Relaxed structures: amorphous B33Al23Mo22W22

A learned potential made each cell by melting and quenching, and DFT then relaxed it at 0 K.

A cell of the glass, with its volume free (23 Al, 33 B, 22 Mo and 22 W atoms), relaxed in r2SCAN:
100
Lattice="10.827 0 0 0 10.827 0 0 0 10.827" pbc="T T T"
W 5.598 0.643 0.164
W 1.687 7.956 0.151
Mo 7.051 7.441 0.258
B 8.939 3.261 0.44
B 1.609 1.333 0.627
Al 10.478 9.514 0.606
W 5.426 5.134 0.675
B 0.546 5.956 0.743
B 4.604 3.023 0.828
Mo 2.763 5.717 0.8
B 5.651 9.292 0.81
Mo 3.238 10.084 0.789
Mo 7.946 9.867 0.862
Al 7.711 1.551 1.394
Al 9.389 5.51 1.474
B 8.932 7.825 1.832
Mo 4.33 7.889 1.881
B 9.498 0.261 2.005
Mo 3.407 1.691 2.165
Al 10.237 2.701 2.289
B 2.149 8.688 2.267
Mo 0.302 7.3 2.395
Mo 0.82 0.498 2.498
Mo 7.886 3.836 2.511
Al 6.685 6.081 2.626
B 4.363 5.717 2.669
Al 5.35 10.661 2.748
W 5.354 3.541 2.856
W 7.007 8.533 3.038
B 7.865 10.721 3.029
B 1.339 2.584 3.271
Al 2.821 4.193 3.307
W 9.636 9.342 3.492
B 5.033 7.017 3.73
B 1.111 8.9 3.684
Mo 0.397 4.838 3.798
W 2.975 10.111 3.815
W 2.626 7.01 3.869
W 8.932 6.453 3.999
B 2.205 1.348 4.118
Al 7.038 1.878 4.122
Al 9.501 0.969 4.468
B 7.222 4.906 4.461
Mo 4.214 2.139 4.892
W 9.131 3.612 4.881
W 4.712 5.192 4.859
Al 4.835 8.749 4.858
B 8.593 8.363 5.198
W 7.128 10.248 5.219
Al 0.921 10.476 5.301
W 0.152 7.627 5.39
W 6.631 6.985 5.455
Al 1.635 2.855 5.589
B 8.164 5.335 5.925
B 10.099 5.52 5.861
B 5.961 1.324 5.984
Mo 2.035 5.654 6.085
Mo 6.435 3.645 6.151
Al 4.271 10.732 6.323
B 0.187 4.127 6.376
Al 2.584 8.521 6.46
W 9.574 10.029 6.581
W 8.091 1.632 6.693
B 7.75 8.754 6.695
Al 3.806 3.89 6.925
Al 4.462 6.657 7.031
Mo 8.965 7.084 7.155
B 6.289 0.189 7.309
Mo 5.84 8.8 7.532
Mo 9.058 4.14 7.6
B 0.588 10.708 7.611
Al 2.541 1.443 7.719
W 10.745 1.939 7.774
Al 6.84 5.615 7.775
Mo 5.274 2.037 7.991
Al 0.198 5.817 8.013
W 0.492 8.588 8.265
B 7.28 2.994 8.421
Al 2.527 6.747 8.685
B 10.022 10.734 8.814
Mo 2.263 4.116 9.002
Al 8.472 8.972 9.01
Mo 4.354 10.477 8.988
Mo 7.549 0.647 9.202
B 2.74 8.937 9.24
B 8.706 2.692 9.465
B 4.185 5.551 9.64
B 5.973 6.041 9.625
Mo 1.385 10.702 9.649
B 1.182 2.232 9.821
Al 10.586 3.937 9.923
B 6.332 9.424 9.93
W 7.995 4.976 10.031
B 1.068 5.761 10.039
Mo 4.577 7.763 10.018
W 3.359 1.912 10.238
Al 6.379 2.978 10.337
B 3.916 4.033 10.358
W 9.869 7.149 10.411
W 10.046 1.263 10.721

A cell of the glass, with its volume free (23 Al, 33 B, 22 Mo and 22 W atoms), relaxed in r2SCAN:
100
Lattice="10.8208 0 0 0 10.8208 0 0 0 10.8208" pbc="T T T"
Mo 5.877 4.337 0.023
Mo 6.378 0.034 0.246
B 6.821 2.261 0.16
B 6.365 6.75 0.237
Al 1.786 5.708 0.327
Al 4.195 6.218 0.45
W 3.284 3.51 0.517
Mo 3.473 0.496 0.659
B 5.18 2.068 0.847
W 0.012 9.108 0.77
Mo 10.252 6.495 0.933
Al 8.525 4.045 1.139
Al 8.693 1.092 1.215
W 2.524 8.151 1.194
Al 5.185 8.569 1.224
Mo 0.475 1.116 1.281
Al 0.289 3.811 1.272
Mo 7.982 8.178 1.308
B 2.34 2.071 1.69
B 1.679 10.146 2.038
B 5.216 0.616 2.055
W 6.581 5.605 2.184
W 6.805 2.252 2.448
B 9.916 8.128 2.554
Al 3.883 4.877 2.788
W 6.932 10.121 2.815
B 2.154 0.856 2.858
Al 1.272 5.804 2.962
Mo 4.094 2.185 3.072
W 3.718 10.028 3.101
W 9.947 10.363 3.085
Mo 9.633 2.665 3.293
W 9.099 6.139 3.266
B 7.786 4.114 3.405
Mo 1.596 3.193 3.451
W 1.222 8.407 3.509
B 8.508 8.525 3.488
B 8.154 0.893 3.845
W 6.548 7.653 3.906
B 0.613 1.158 3.954
B 5.309 5.853 4.092
B 10.65 4.515 4.276
B 7.156 5.557 4.428
B 9.973 8.325 4.41
W 5.804 3.726 4.509
Mo 3.848 7.503 4.543
B 5.476 9.383 4.538
B 7.632 2.437 4.574
Mo 5.885 0.777 4.832
B 2.47 9.551 4.953
W 2.726 0.988 5.058
Mo 0.264 6.498 5.333
Mo 8.263 9.727 5.382
B 4.153 10.009 5.398
W 8.664 4.232 5.488
Al 3.207 4.823 5.461
B 4.391 2.437 5.647
Mo 0.377 10.368 5.6
Mo 0.555 2.893 5.808
Al 8.325 6.938 5.783
B 1.647 8.279 5.806
Al 9.071 1.425 5.879
B 9.971 8.362 6.148
Mo 5.905 5.678 6.427
Al 5.989 8.557 6.674
B 4.771 3.757 6.779
B 1.401 0.99 6.917
W 6.764 2.656 6.863
Mo 3.441 7.349 6.924
Al 4.725 0.639 7.137
Mo 2.8 2.684 7.244
W 2.587 9.897 7.296
Al 1.483 5.416 7.428
B 7.681 4.86 7.668
Al 9.83 3.883 7.786
B 7.42 6.613 7.797
Mo 0.526 8.35 7.833
Al 10.128 0.049 7.905
Mo 8.717 8.337 7.964
Mo 7.119 10.714 7.951
B 8.416 1.676 8.2
B 5.864 4.127 8.29
W 3.806 4.822 8.619
Al 5.336 6.854 8.837
Al 1.711 1.203 9.163
Al 10.636 6.244 9.17
W 4.484 9.784 9.18
Al 2.645 7.362 9.329
W 5.138 2.081 9.356
B 3.041 2.839 9.357
Mo 7.773 3.46 9.384
W 1.052 3.795 9.529
B 7.642 1.258 9.728
W 10.024 2.002 9.824
W 8.017 6.122 9.833
Al 6.791 8.615 9.76
Al 1.937 9.691 9.932
B 9.407 7.925 10.108
Al 8.825 10.073 10.063
B 0.031 10.811 10.149

A cell of the glass, with its volume free (23 Al, 33 B, 22 Mo and 22 W atoms), relaxed in r2SCAN:
100
Lattice="10.8152 0 0 0 10.8152 0 0 0 10.8152" pbc="T T T"
Mo 5.537 9.029 0.048
Al 3.729 6.496 0.087
W 1.333 8.353 0.193
B 7.664 9.984 0.227
B 1.227 5.88 0.363
B 0.264 10.697 0.361
B 7.188 5.993 0.52
Mo 9.02 0.925 0.587
Al 6.318 0.558 1.025
W 7.916 7.932 1.304
B 10.198 8.038 1.281
B 2.577 2.281 1.455
W 10.658 4.452 1.632
B 0.418 6.707 1.624
W 2.171 10.78 1.565
Al 3.656 8.424 1.72
B 4.492 10.498 1.705
B 3.954 1.324 1.953
Al 4.572 3.598 2.047
Mo 5.566 6.509 1.997
Al 7.473 2.487 2.324
W 8.066 5.077 2.308
W 2.338 5.939 2.319
Mo 0.449 1.904 2.439
B 2.262 3.734 2.446
W 10.194 9.978 2.449
B 9.301 1.262 2.8
Al 1.465 8.366 3.003
W 6.078 9.255 2.961
Mo 9.854 7.069 3.3
B 8.355 8.89 3.324
W 5.465 1.041 3.481
B 1.376 10.734 3.648
W 2.879 1.956 3.774
Mo 3.543 9.978 3.875
Al 7.977 0.173 4.035
B 5.54 5.779 4.083
W 3.901 7.369 4.124
Al 0.96 3.852 4.199
W 9.148 3.02 4.314
W 7.295 7.11 4.253
W 3.647 4.644 4.422
B 8.681 5.304 4.359
B 6.968 2.21 4.608
B 5.025 2.849 4.848
Al 10.552 0.656 4.975
B 5.535 8.588 5.061
B 5.433 10.289 5.128
B 2.126 0.326 5.182
W 6.806 4.336 5.254
Al 9.5 8.78 5.299
Mo 1.228 9.024 5.477
Al 10.41 5.555 5.571
B 6.382 0.756 5.668
B 2.075 1.97 6.024
W 4.137 1.124 6.151
B 6.022 2.425 6.322
Mo 5.526 6.634 6.254
Mo 7.246 9.472 6.252
Mo 3.782 9.232 6.427
W 8.133 1.629 6.573
B 8.878 3.9 6.573
Mo 1.78 4.512 6.614
Al 2.853 6.831 6.625
W 0.009 2.656 6.739
Al 8.176 6.613 6.795
Mo 4.482 3.967 6.901
B 0.725 6.467 7.117
Al 1.668 0.016 7.204
Mo 9.844 10.51 7.567
W 7.129 4.268 7.921
W 9.982 5.037 8.178
Al 0.572 8.419 8.193
Al 5.908 8.45 8.243
Mo 2.639 2.219 8.301
B 8.246 8.855 8.254
B 0.478 1.284 8.485
Mo 5.718 2.071 8.451
B 2.93 4.442 8.517
Al 4.539 10.661 8.598
Al 4.851 5.868 8.688
Mo 9.184 2.309 8.817
B 1.143 3.851 8.834
W 7.359 0.053 8.992
Al 3.28 8.308 8.99
Mo 1.663 6.151 9.058
B 4.24 3.628 9.251
Mo 7.569 6.647 9.342
B 10.35 0.512 9.656
Al 2.097 10.673 9.771
B 7.445 8.752 9.863
B 0.29 4.548 10.227
Mo 9.604 9.258 10.207
Al 10.082 6.629 10.344
Al 7.169 2.467 10.452
Al 8.69 4.422 10.531
Mo 3.992 1.593 10.603
W 0.834 2.146 10.64
Mo 5.715 4.485 10.736
Mo 2.595 4.106 10.802

A cell of the glass, with its volume free (23 Al, 33 B, 22 Mo and 22 W atoms), relaxed in r2SCAN:
100
Lattice="10.791 0 0 0 10.791 0 0 0 10.791" pbc="T T T"
B 3.746 4.921 0.028
W 9.673 5.751 0.04
Mo 2.463 3.164 0.242
W 6.794 1.145 0.274
Al 5.172 3.145 0.291
Mo 7.041 7.187 0.395
Al 1.726 7.746 0.38
Al 9.759 8.487 0.42
Mo 7.901 3.867 0.722
Al 10.545 3.397 1.232
Al 3.04 10.146 1.205
B 10.07 10.512 1.615
Al 0.981 1.24 1.686
Al 5.475 5.341 1.719
Mo 2.694 5.755 1.682
Al 7.308 9.74 1.665
B 8.91 6.99 1.814
Al 4.465 7.711 1.844
W 4.026 1.595 2.025
B 6.282 0.774 2.527
W 8.678 1.333 2.464
B 10.281 7.504 2.642
Mo 0.959 9.244 2.598
B 1.109 7.047 2.668
Mo 6.257 2.971 2.817
Al 1.988 3.479 2.788
Mo 10.216 5.323 2.797
Al 7.034 7.399 3.06
Al 4.586 9.895 3.138
B 8.574 3.612 3.209
B 10.542 0.232 3.329
Mo 9.133 9.177 3.366
B 1.603 5.657 3.575
Mo 2.231 0.822 3.844
B 3.803 2.906 3.939
B 7.209 0.897 4.035
W 10.532 2.487 3.979
Al 3.954 5.192 3.959
B 2.465 9.564 4.073
Al 6.823 5.074 4.207
W 2.827 7.541 4.279
Mo 5.124 1.243 4.524
B 0.705 4.592 4.639
Al 6.789 9.494 4.676
Mo 10.708 7.096 4.938
Mo 9.267 0.316 5.317
W 7.791 2.7 5.266
W 9.295 4.785 5.287
B 1.9 5.74 5.264
W 2.128 2.99 5.495
B 9.325 8.896 5.488
B 0.674 1.13 5.642
W 7.942 7.027 5.705
Al 5.222 7.52 5.743
W 3.906 10.05 5.683
W 4.996 3.736 5.826
Mo 0.87 9.412 5.986
B 2.394 0.842 6.05
B 1.674 7.201 6.232
B 7.074 4.676 6.328
Al 6.665 0.586 6.358
B 3.015 8.227 6.498
Al 10.248 2.622 6.727
B 9.73 8.058 6.881
W 0.787 4.931 6.987
Mo 3.439 6.003 6.997
B 9.791 6.305 6.994
B 10.712 0.45 7.118
B 3.129 3.777 7.185
W 4.042 1.658 7.329
Mo 7.392 9.07 7.265
W 6.48 2.8 7.81
W 8.608 4.546 7.984
W 6.156 6.079 7.964
Mo 4.442 8.818 8.133
W 2.071 10.627 8.075
Mo 8.602 1.012 8.157
Al 1.854 7.93 8.422
Al 1.916 2.592 8.548
W 10.206 9.58 8.53
Al 5.976 0.222 8.679
B 10.482 5.733 8.705
Mo 8.691 7.277 8.738
B 0.218 1.069 8.809
W 4.392 4.204 8.848
B 6.404 8.119 9.127
W 10.407 3.335 9.42
B 6.734 4.103 9.492
B 8.024 2.713 9.611
Mo 1.795 5.488 9.565
B 0.082 7.232 9.623
B 7.65 5.551 9.837
B 3.016 9.448 9.831
Mo 3.844 0.962 9.926
Al 7.879 9.709 9.852
Mo 4.235 7.002 9.97
B 5.888 5.415 10.277
W 0.927 10.273 10.549
Mo 9.555 1.137 10.642
Al 5.266 9.465 10.699

A cell of the glass, with its volume free (23 Al, 33 B, 22 Mo and 22 W atoms), relaxed in r2SCAN:
100
Lattice="10.7515 0 0 0 10.7515 0 0 0 10.7515" pbc="T T T"
B 2.782 8.059 0.283
B 6.916 0.929 0.424
W 4.088 4.913 0.369
B 6.908 7.882 0.411
B 0.623 4.888 0.513
B 3.902 10.674 0.508
Al 10.335 6.825 0.561
B 8.649 8.429 0.602
B 1.156 8.518 0.553
Al 9.165 0.125 0.693
B 0.702 10.41 0.744
W 2.294 1.39 0.963
W 10.685 2.703 1.108
B 4.005 2.845 1.057
Al 8.694 4.352 1.052
B 8.323 2.121 1.167
Al 6.385 5.648 1.226
Mo 6.329 3.033 1.365
Mo 4.679 7.567 1.416
B 4.793 9.634 1.506
Al 2.128 4.113 1.838
W 1.827 6.718 1.912
W 7.031 9.518 1.947
Mo 4.965 0.89 2.095
Mo 10.338 8.967 2.11
Mo 2.555 9.475 2.093
B 7.342 1.06 2.208
Mo 8.438 6.824 2.228
Mo 0.397 0.667 2.909
B 6.855 4.409 3.028
Mo 10.47 5.025 2.973
Al 4.167 5.475 2.992
B 1.748 2.433 3.059
B 2.755 0.916 3.186
Mo 8.783 2.624 3.336
Mo 3.903 3.011 3.299
B 1.194 8.248 3.592
Al 4.939 9.398 3.614
W 6.291 6.808 3.702
Al 8.761 10.736 3.657
B 0.239 2.788 3.83
B 1.01 6.623 4.013
Al 6.336 2.506 4.136
Mo 3.327 7.509 4.161
B 5.667 4.645 4.484
W 1.927 4.665 4.583
Mo 9.709 7.505 4.573
W 8.021 4.989 4.738
Al 7.248 9.104 4.739
Al 4.433 0.998 4.901
Al 0.377 9.745 5.02
Mo 1.878 1.517 5.153
B 0.204 5.896 5.337
B 5.374 7.872 5.358
W 9.934 1.227 5.772
W 10.316 3.814 5.776
Al 3.235 9.554 5.78
Al 3.94 3.617 5.936
B 3.349 5.824 5.971
Mo 6.768 0.635 6.072
Al 7.783 7.17 6.117
Al 7.928 2.858 6.24
B 9.487 5.861 6.176
Mo 1.663 7.483 6.197
B 4.031 7.433 6.374
Mo 5.584 5.736 6.555
W 8.921 9.792 6.918
B 10.729 8.687 7.119
Al 1.397 5.147 7.343
W 5.866 8.753 7.311
Mo 1.342 10.421 7.428
W 1.392 2.532 7.468
W 4.048 0.494 7.584
Al 5.765 2.746 7.611
B 8.727 1.16 7.673
B 9.772 2.577 7.748
Mo 8.118 4.987 7.796
B 7.1 6.986 7.969
Al 10.058 6.85 8.135
B 3.513 2.607 8.283
B 1.218 8.312 8.307
W 3.481 8.223 8.378
Al 3.809 5.197 8.496
Mo 6.799 0.419 8.656
B 8.991 0.057 9.068
B 2.494 1.369 9.075
W 10.371 4.228 9.248
Al 7.794 8.831 9.248
Mo 0.209 1.239 9.541
W 5.735 6.8 9.54
W 8.357 2.37 9.704
Al 6.314 4.187 9.728
W 1.548 6.53 9.687
Mo 10.365 9.149 9.683
W 2.347 10.018 9.896
W 4.716 1.73 10.008
Mo 2.197 3.488 9.981
Al 8.209 6.275 10.088
B 3.674 6.877 10.183
W 5.374 9.555 10.156

A cell of the glass, with its volume free (23 Al, 33 B, 22 Mo and 22 W atoms), relaxed in r2SCAN:
100
Lattice="10.8144 0 0 0 10.8144 0 0 0 10.8144" pbc="T T T"
Mo 2.401 1.078 0.018
W 2.27 8.786 0.23
Al 8.362 4.324 0.274
W 0.908 5.776 0.339
Mo 7.625 6.958 0.266
Al 10.742 10.526 0.279
B 4.783 0.793 0.368
Mo 10.122 2.294 0.461
B 9.706 6.259 0.846
B 8.436 0.817 1.008
B 5.857 3.34 1.426
W 4.862 7.439 1.397
B 2.724 6.744 1.516
W 8.371 9.428 1.487
Al 1.551 3.359 1.604
Al 0.093 8.173 1.712
Al 3.93 10.154 1.764
W 3.923 4.705 1.856
Al 3.827 2.053 2.091
Mo 6.249 0.63 2.248
B 6.043 9.233 2.197
Al 7.982 2.725 2.272
B 6.899 7.705 2.33
Al 1.455 0.386 2.436
Mo 9.925 4.539 2.547
W 6.531 5.376 2.523
B 10.577 2.389 2.581
Al 8.857 6.932 2.689
Mo 9.677 0.432 2.981
Mo 1.41 5.73 3.034
W 2.303 8.432 3.053
B 9.552 8.973 3.369
B 0.358 9.565 3.619
B 9.48 2.63 3.844
W 5.754 2.921 3.764
Mo 3.918 6.452 3.834
B 6.149 7.124 3.867
W 4.55 9.435 4.117
W 7.412 9.379 4.103
Al 0.671 3.479 4.369
B 5.836 0.533 4.522
Al 3.612 1.064 4.465
Mo 3.302 3.696 4.546
Mo 10.761 7.441 4.563
W 7.871 1.397 4.78
Al 8.121 6.532 5.079
W 5.85 5.083 5.276
Al 1.593 9.774 5.318
B 7.141 3.313 5.626
Al 1.575 5.57 5.574
Mo 9.747 9.84 5.551
Al 10.467 1.537 5.786
W 5.697 7.825 5.914
B 3.794 5.483 5.983
W 2.997 7.681 6.143
B 3.019 2.281 6.24
Al 9.902 4.944 6.343
B 7.838 8.696 6.251
W 5.276 2.095 6.351
B 7.752 4.719 6.483
Mo 6.213 10.342 6.556
Al 3.614 10.382 6.724
B 7.939 0.676 6.904
B 6.891 6.182 6.944
Mo 1.11 3.349 6.962
Al 9.756 7.748 7.261
B 9.477 0.4 7.434
Mo 8.487 2.656 7.355
B 2.755 5.714 7.423
B 8.404 9.87 7.407
W 3.818 3.783 7.818
W 4.922 6.24 7.938
W 1.432 9.057 7.985
Al 2.332 1.452 8.123
B 6.83 1.262 8.21
Mo 0.712 6.094 8.227
B 10.277 9.931 8.205
B 2.75 7.217 8.296
Al 6.284 3.473 8.435
W 7.212 8.177 8.392
Mo 8.009 5.522 8.626
Mo 4.396 8.78 8.647
B 6.476 10.368 8.727
Al 10.765 1.473 8.843
W 4.739 0.872 8.918
Al 10.092 3.997 9.048
B 2.741 10.349 9.146
Al 1.71 3.677 9.643
B 1.568 7.45 9.578
Mo 8.518 10.788 9.601
B 9.656 5.992 9.996
B 5.532 7.316 10.012
Mo 10.142 8.148 9.955
W 3.415 6.118 10.171
B 8.113 8.837 10.269
B 3.887 10.209 10.424
Mo 4.122 3.049 10.454
Mo 5.841 5.001 10.54
Mo 6.749 1.87 10.609
W 6.038 9.626 10.715
